Relaxed structures from a DFT study of Al at the Σ17 (410)[001] symmetric tilt grain boundary in fcc Cu

They can include metastable forms and reference structures, such as a clean host or a free molecule. Learned potentials proposed many of the starting structures, and made any amorphous part.

A slab (AlCu161), relaxed in r2SCAN with the first 27 atoms held:
162
Lattice="5.3635 -7.3714 0 5.3635 7.3714 0 0 0 35.94" pbc="T T F"
Cu 3.577 -2.036 16.774
Cu 7.152 -2.036 16.774
Cu 5.364 5.335 16.774
Cu 1.789 -0.191 17.088
Cu 5.364 -0.191 17.088
Cu 8.94 -0.191 17.088
Cu 5.364 -5.777 17.466
Cu 3.577 1.594 17.466
Cu 7.152 1.594 17.466
Cu 3.577 -4.198 18.611
Cu 7.152 -4.198 18.611
Cu 1.789 -2.352 18.621
Cu 5.364 -2.352 18.621
Cu 8.94 -2.352 18.621
Cu 3.577 -0.542 18.62
Cu 7.152 -0.542 18.62
Cu 5.364 3.173 18.611
Cu 5.364 6.829 18.62
Cu 5.364 -5.769 19.77
Cu 3.577 1.602 19.77
Cu 7.152 1.602 19.77
Cu 1.789 -0.186 20.148
Cu 5.364 -0.186 20.148
Cu 8.94 -0.186 20.148
Cu 3.577 -2.028 20.471
Cu 7.152 -2.028 20.471
Cu 5.364 5.343 20.471
Cu 5.374 -6.649 6.476
Cu 3.587 0.722 6.476
Cu 7.163 0.722 6.474
Cu 1.799 2.41 6.863
Cu 5.375 2.41 6.863
Cu 8.95 2.41 6.862
Cu 5.374 -3.242 7.258
Cu 3.586 4.129 7.258
Cu 7.162 4.13 7.257
Cu 3.587 -1.516 7.619
Cu 7.163 -1.516 7.619
Cu 5.375 5.855 7.619
Cu 1.798 0.189 8.034
Cu 5.375 0.19 8.034
Cu 8.949 0.19 8.034
Cu 5.374 -5.394 8.533
Cu 3.586 1.978 8.533
Cu 7.162 1.977 8.531
Cu 3.587 -3.64 8.948
Cu 7.162 -3.64 8.949
Cu 5.375 3.731 8.949
Cu 1.8 -1.916 9.368
Cu 5.376 -1.916 9.368
Cu 8.951 -1.916 9.368
Cu 3.587 -0.195 9.807
Cu 7.162 -0.195 9.808
Cu 5.374 7.176 9.807
Cu 1.798 1.534 10.247
Cu 5.375 1.534 10.247
Cu 8.949 1.534 10.247
Cu 5.374 -4.101 10.68
Cu 3.587 3.27 10.68
Cu 7.163 3.271 10.68
Cu 3.586 -2.369 11.111
Cu 7.162 -2.369 11.112
Cu 5.374 5.003 11.111
Cu 1.797 -0.635 11.544
Cu 5.372 -0.636 11.545
Cu 8.948 -0.636 11.546
Cu 5.371 -6.27 11.991
Cu 3.583 1.102 11.991
Cu 7.159 1.102 11.992
Cu 3.582 -4.54 12.423
Cu 7.158 -4.54 12.422
Cu 5.371 2.832 12.422
Cu 5.369 -2.812 12.843
Cu 3.582 4.559 12.843
Cu 7.158 4.559 12.843
Cu 3.58 -1.081 13.274
Cu 7.156 -1.08 13.274
Cu 5.369 6.291 13.275
Cu 1.792 0.662 13.716
Cu 5.367 0.663 13.717
Cu 8.943 0.663 13.718
Cu 5.367 -4.959 14.173
Cu 3.58 2.412 14.173
Cu 7.155 2.412 14.174
Cu 3.579 -3.24 14.592
Cu 7.154 -3.24 14.59
Cu 5.367 4.131 14.592
Cu 1.791 -1.538 15.009
Cu 5.367 -1.538 15.008
Cu 8.942 -1.538 15.007
Cu 5.366 -7.165 15.417
Cu 3.578 0.207 15.417
Cu 7.154 0.206 15.416
Cu 1.79 2.018 15.877
Cu 5.365 2.018 15.879
Cu 8.941 2.018 15.879
Cu 5.366 -3.648 16.42
Cu 3.577 3.723 16.42
Cu 7.153 3.723 16.42
Cu 5.365 -3.642 20.82
Cu 3.576 3.73 20.82
Cu 7.152 3.732 20.817
Cu 1.79 2.024 21.355
Cu 5.364 2.022 21.359
Cu 8.941 2.022 21.358
Cu 5.364 -7.159 21.82
Cu 3.577 0.212 21.82
Cu 7.153 0.212 21.82
Cu 1.788 -1.532 22.239
Cu 5.366 -1.532 22.235
Cu 8.94 -1.532 22.234
Cu 3.58 -3.235 22.648
Cu 7.153 -3.234 22.648
Cu 5.362 4.136 22.65
Cu 5.366 -4.951 23.06
Cu 3.576 2.42 23.061
Cu 7.153 2.424 23.051
Cu 1.79 0.672 23.512
Cu 5.365 0.668 23.518
Cu 8.943 0.668 23.52
Cu 3.579 -1.076 23.968
Cu 7.154 -1.076 23.972
Cu 5.367 6.295 23.969
Cu 5.37 -2.806 24.405
Cu 3.578 4.565 24.405
Cu 7.157 4.56 24.401
Cu 3.583 -4.53 24.815
Cu 7.156 -4.524 24.818
Cu 5.366 2.842 24.813
Cu 5.372 -6.257 25.239
Cu 3.579 1.115 25.239
Cu 7.157 1.127 25.222
Cu 1.795 -0.63 25.688
Cu 5.366 -0.63 25.7
Cu 8.949 -0.632 25.7
Cu 3.577 -2.368 26.14
Cu 5.377 5.002 26.14
Cu 7.158 -2.363 26.157
Cu 5.369 -4.087 26.572
Cu 3.583 3.284 26.573
Cu 7.16 3.281 26.573
Cu 1.793 1.572 26.979
Cu 5.368 1.567 26.98
Cu 8.95 1.567 26.979
Cu 3.578 -0.178 27.397
Cu 7.159 -0.166 27.367
Cu 5.375 7.191 27.397
Cu 1.795 -1.974 27.904
Cu 5.357 -1.982 27.911
Cu 8.96 -1.985 27.913
Cu 3.574 -3.689 28.325
Cu 7.157 -3.683 28.344
Cu 5.382 3.68 28.325
Cu 5.37 -5.403 28.68
Cu 3.58 1.971 28.68
Cu 7.16 1.954 28.685
Cu 5.37 0.25 29.074
Cu 8.949 0.247 29.075
Cu 1.794 0.258 29.069
Cu 3.577 -1.429 29.462
Al 7.159 -1.448 29.512
Cu 5.376 5.94 29.463

A slab (AlCu161), relaxed in r2SCAN with the first 27 atoms held:
162
Lattice="5.3635 -7.3714 0 5.3635 7.3714 0 0 0 35.94" pbc="T T F"
Cu 3.577 -2.036 16.774
Cu 7.152 -2.036 16.774
Cu 5.364 5.335 16.774
Cu 1.789 -0.191 17.088
Cu 5.364 -0.191 17.088
Cu 8.94 -0.191 17.088
Cu 5.364 -5.777 17.466
Cu 3.577 1.594 17.466
Cu 7.152 1.594 17.466
Cu 3.577 -4.198 18.611
Cu 7.152 -4.198 18.611
Cu 1.789 -2.352 18.621
Cu 5.364 -2.352 18.621
Cu 8.94 -2.352 18.621
Cu 3.577 -0.542 18.62
Cu 7.152 -0.542 18.62
Cu 5.364 3.173 18.611
Cu 5.364 6.829 18.62
Cu 5.364 -5.769 19.77
Cu 3.577 1.602 19.77
Cu 7.152 1.602 19.77
Cu 1.789 -0.186 20.148
Cu 5.364 -0.186 20.148
Cu 8.94 -0.186 20.148
Cu 3.577 -2.028 20.471
Cu 7.152 -2.028 20.471
Cu 5.364 5.343 20.471
Cu 5.374 -6.65 6.472
Cu 3.586 0.722 6.472
Cu 7.162 0.722 6.472
Cu 1.798 2.41 6.86
Cu 5.374 2.41 6.86
Cu 8.95 2.409 6.86
Cu 5.374 -3.243 7.255
Cu 3.586 4.129 7.255
Cu 7.162 4.129 7.255
Cu 3.587 -1.517 7.617
Cu 7.162 -1.517 7.617
Cu 5.375 5.855 7.617
Cu 1.798 0.189 8.032
Cu 5.374 0.189 8.031
Cu 8.949 0.189 8.032
Cu 5.374 -5.395 8.53
Cu 3.586 1.977 8.53
Cu 7.162 1.977 8.53
Cu 3.586 -3.641 8.947
Cu 7.162 -3.641 8.947
Cu 5.374 3.731 8.947
Cu 1.8 -1.916 9.367
Cu 5.375 -1.916 9.367
Cu 8.951 -1.916 9.367
Cu 3.586 -0.195 9.806
Cu 7.162 -0.195 9.806
Cu 5.374 7.176 9.806
Cu 1.798 1.533 10.245
Cu 5.374 1.533 10.245
Cu 8.949 1.533 10.245
Cu 5.374 -4.102 10.679
Cu 3.587 3.27 10.679
Cu 7.162 3.27 10.679
Cu 3.586 -2.369 11.111
Cu 7.162 -2.369 11.111
Cu 5.374 5.002 11.11
Cu 1.797 -0.636 11.544
Cu 5.372 -0.636 11.545
Cu 8.948 -0.636 11.544
Cu 5.371 -6.27 11.99
Cu 3.583 1.101 11.99
Cu 7.158 1.101 11.99
Cu 3.583 -4.54 12.421
Cu 7.158 -4.54 12.421
Cu 5.371 2.831 12.422
Cu 5.369 -2.812 12.842
Cu 3.582 4.559 12.842
Cu 7.157 4.559 12.842
Cu 3.58 -1.081 13.274
Cu 7.156 -1.081 13.274
Cu 5.369 6.29 13.274
Cu 1.792 0.663 13.716
Cu 5.367 0.663 13.717
Cu 8.943 0.663 13.716
Cu 5.368 -4.96 14.172
Cu 3.58 2.412 14.173
Cu 7.155 2.412 14.173
Cu 3.579 -3.24 14.591
Cu 7.154 -3.24 14.591
Cu 5.367 4.131 14.591
Cu 1.791 -1.539 15.008
Cu 5.366 -1.539 15.008
Cu 8.942 -1.538 15.008
Cu 5.366 -7.165 15.416
Cu 3.578 0.206 15.417
Cu 7.154 0.206 15.417
Cu 1.79 2.018 15.879
Cu 5.365 2.018 15.879
Cu 8.941 2.018 15.878
Cu 5.365 -3.649 16.421
Cu 3.577 3.723 16.42
Cu 7.153 3.723 16.421
Cu 5.365 -3.642 20.822
Cu 3.578 3.729 20.821
Cu 7.151 3.73 20.821
Cu 1.79 2.024 21.357
Cu 5.365 2.02 21.36
Cu 8.94 2.024 21.357
Cu 5.365 -7.156 21.819
Cu 3.579 0.211 21.819
Cu 7.152 0.212 21.819
Cu 1.789 -1.53 22.236
Cu 5.366 -1.534 22.235
Cu 8.941 -1.531 22.236
Cu 3.575 -3.235 22.648
Cu 7.156 -3.236 22.648
Cu 5.365 4.136 22.648
Cu 5.366 -4.951 23.063
Cu 3.581 2.416 23.063
Cu 7.15 2.418 23.062
Cu 1.792 0.673 23.515
Cu 5.366 0.661 23.525
Cu 8.94 0.672 23.515
Cu 3.579 -1.076 23.969
Cu 7.153 -1.077 23.969
Cu 5.367 6.301 23.965
Cu 5.367 -2.809 24.398
Cu 3.584 4.565 24.401
Cu 7.153 4.565 24.401
Cu 3.573 -4.528 24.816
Cu 7.164 -4.527 24.815
Cu 5.369 2.839 24.818
Cu 5.369 -6.251 25.24
Cu 3.586 1.113 25.244
Cu 7.152 1.111 25.244
Cu 1.793 -0.622 25.691
Cu 5.37 -0.642 25.723
Cu 8.947 -0.622 25.691
Cu 3.571 -2.366 26.145
Cu 7.17 -2.365 26.145
Cu 5.371 5.016 26.134
Cu 5.371 -4.081 26.568
Cu 3.6 3.288 26.576
Cu 7.142 3.287 26.576
Cu 1.801 1.583 26.979
Cu 5.372 1.561 26.996
Cu 8.938 1.583 26.979
Cu 3.569 -0.172 27.412
Cu 7.174 -0.172 27.412
Cu 5.37 7.217 27.398
Cu 1.77 -1.953 27.9
Cu 8.972 -1.955 27.9
Al 5.371 -2.008 27.99
Cu 3.526 -3.681 28.344
Cu 7.215 -3.683 28.344
Cu 5.372 3.696 28.338
Cu 5.368 -5.344 28.681
Cu 3.599 1.958 28.697
Cu 7.143 1.958 28.698
Cu 5.372 0.235 29.107
Cu 1.763 0.298 29.077
Cu 8.977 0.296 29.077
Cu 3.512 -1.411 29.488
Cu 7.23 -1.413 29.488
Cu 5.371 5.955 29.471

A slab (Cu162), relaxed in r2SCAN with the first 27 atoms held:
162
Lattice="5.3635 -7.3714 0 5.3635 7.3714 0 0 0 35.94" pbc="T T F"
Cu 3.577 -2.036 16.774
Cu 7.152 -2.036 16.774
Cu 5.364 5.335 16.774
Cu 1.789 -0.191 17.088
Cu 5.364 -0.191 17.088
Cu 8.94 -0.191 17.088
Cu 5.364 -5.777 17.466
Cu 3.577 1.594 17.466
Cu 7.152 1.594 17.466
Cu 3.577 -4.198 18.611
Cu 7.152 -4.198 18.611
Cu 1.789 -2.352 18.621
Cu 5.364 -2.352 18.621
Cu 8.94 -2.352 18.621
Cu 3.577 -0.542 18.62
Cu 7.152 -0.542 18.62
Cu 5.364 3.173 18.611
Cu 5.364 6.829 18.62
Cu 5.364 -5.769 19.77
Cu 3.577 1.602 19.77
Cu 7.152 1.602 19.77
Cu 1.789 -0.186 20.148
Cu 5.364 -0.186 20.148
Cu 8.94 -0.186 20.148
Cu 3.577 -2.028 20.471
Cu 7.152 -2.028 20.471
Cu 5.364 5.343 20.471
Cu 5.374 -6.65 6.472
Cu 3.586 0.722 6.472
Cu 7.162 0.722 6.472
Cu 1.799 2.41 6.86
Cu 5.374 2.41 6.86
Cu 8.95 2.41 6.86
Cu 5.374 -3.242 7.255
Cu 3.586 4.129 7.255
Cu 7.161 4.129 7.255
Cu 3.586 -1.516 7.617
Cu 7.162 -1.516 7.617
Cu 5.374 5.855 7.617
Cu 1.798 0.189 8.032
Cu 5.374 0.189 8.032
Cu 8.949 0.19 8.031
Cu 5.374 -5.394 8.53
Cu 3.586 1.978 8.53
Cu 7.162 1.978 8.53
Cu 3.586 -3.64 8.947
Cu 7.162 -3.64 8.947
Cu 5.374 3.731 8.947
Cu 1.799 -1.915 9.366
Cu 5.375 -1.915 9.366
Cu 8.951 -1.915 9.366
Cu 3.586 -0.195 9.805
Cu 7.162 -0.195 9.805
Cu 5.374 7.177 9.805
Cu 1.798 1.534 10.244
Cu 5.374 1.534 10.244
Cu 8.949 1.534 10.244
Cu 5.374 -4.101 10.678
Cu 3.586 3.27 10.678
Cu 7.162 3.27 10.678
Cu 3.586 -2.369 11.11
Cu 7.161 -2.368 11.11
Cu 5.374 5.003 11.11
Cu 1.797 -0.635 11.543
Cu 5.372 -0.635 11.543
Cu 8.948 -0.635 11.543
Cu 5.371 -6.27 11.989
Cu 3.583 1.102 11.989
Cu 7.159 1.102 11.989
Cu 3.583 -4.539 12.42
Cu 7.158 -4.539 12.42
Cu 5.371 2.832 12.42
Cu 5.369 -2.812 12.841
Cu 3.581 4.559 12.841
Cu 7.157 4.559 12.841
Cu 3.58 -1.08 13.274
Cu 7.156 -1.08 13.274
Cu 5.368 6.291 13.273
Cu 1.792 0.663 13.716
Cu 5.367 0.663 13.716
Cu 8.943 0.663 13.716
Cu 5.367 -4.96 14.171
Cu 3.58 2.412 14.171
Cu 7.155 2.412 14.171
Cu 3.579 -3.24 14.59
Cu 7.154 -3.24 14.59
Cu 5.366 4.131 14.59
Cu 1.791 -1.538 15.007
Cu 5.366 -1.538 15.007
Cu 8.942 -1.538 15.007
Cu 5.366 -7.165 15.417
Cu 3.578 0.207 15.417
Cu 7.154 0.207 15.417
Cu 1.79 2.018 15.878
Cu 5.365 2.018 15.878
Cu 8.941 2.018 15.878
Cu 5.365 -3.649 16.419
Cu 3.577 3.723 16.419
Cu 7.153 3.723 16.419
Cu 5.364 -3.642 20.821
Cu 3.576 3.729 20.822
Cu 7.152 3.73 20.821
Cu 1.789 2.025 21.356
Cu 5.365 2.025 21.356
Cu 8.941 2.025 21.356
Cu 5.365 -7.158 21.82
Cu 3.577 0.213 21.819
Cu 7.153 0.213 21.819
Cu 1.789 -1.532 22.236
Cu 5.365 -1.532 22.236
Cu 8.94 -1.532 22.236
Cu 3.577 -3.233 22.648
Cu 7.152 -3.233 22.648
Cu 5.364 4.138 22.648
Cu 5.365 -4.95 23.064
Cu 3.577 2.421 23.064
Cu 7.153 2.421 23.064
Cu 1.791 0.674 23.515
Cu 5.366 0.674 23.515
Cu 8.942 0.674 23.515
Cu 3.579 -1.072 23.968
Cu 7.155 -1.072 23.968
Cu 5.367 6.3 23.968
Cu 5.368 -2.804 24.404
Cu 3.58 4.567 24.404
Cu 7.156 4.568 24.404
Cu 3.582 -4.525 24.816
Cu 7.157 -4.525 24.817
Cu 5.369 2.847 24.817
Cu 5.37 -6.252 25.244
Cu 3.582 1.119 25.244
Cu 7.157 1.119 25.244
Cu 1.794 -0.624 25.692
Cu 5.37 -0.624 25.692
Cu 8.945 -0.624 25.692
Cu 3.583 -2.36 26.142
Cu 7.158 -2.36 26.142
Cu 5.37 5.011 26.142
Cu 5.371 -4.078 26.575
Cu 3.582 3.293 26.574
Cu 7.158 3.293 26.574
Cu 1.794 1.576 26.982
Cu 5.369 1.575 26.982
Cu 8.945 1.575 26.982
Cu 3.582 -0.176 27.398
Cu 7.157 -0.177 27.398
Cu 5.37 7.195 27.398
Cu 1.794 -1.969 27.904
Cu 5.369 -1.969 27.904
Cu 8.945 -1.969 27.904
Cu 3.582 -3.678 28.323
Cu 7.158 -3.678 28.324
Cu 5.37 3.694 28.323
Cu 5.369 -5.402 28.68
Cu 3.582 1.969 28.68
Cu 7.157 1.97 28.68
Cu 1.794 0.256 29.069
Cu 5.37 0.256 29.069
Cu 8.945 0.256 29.069
Cu 3.581 -1.43 29.457
Cu 7.157 -1.43 29.457
Cu 5.37 5.941 29.457
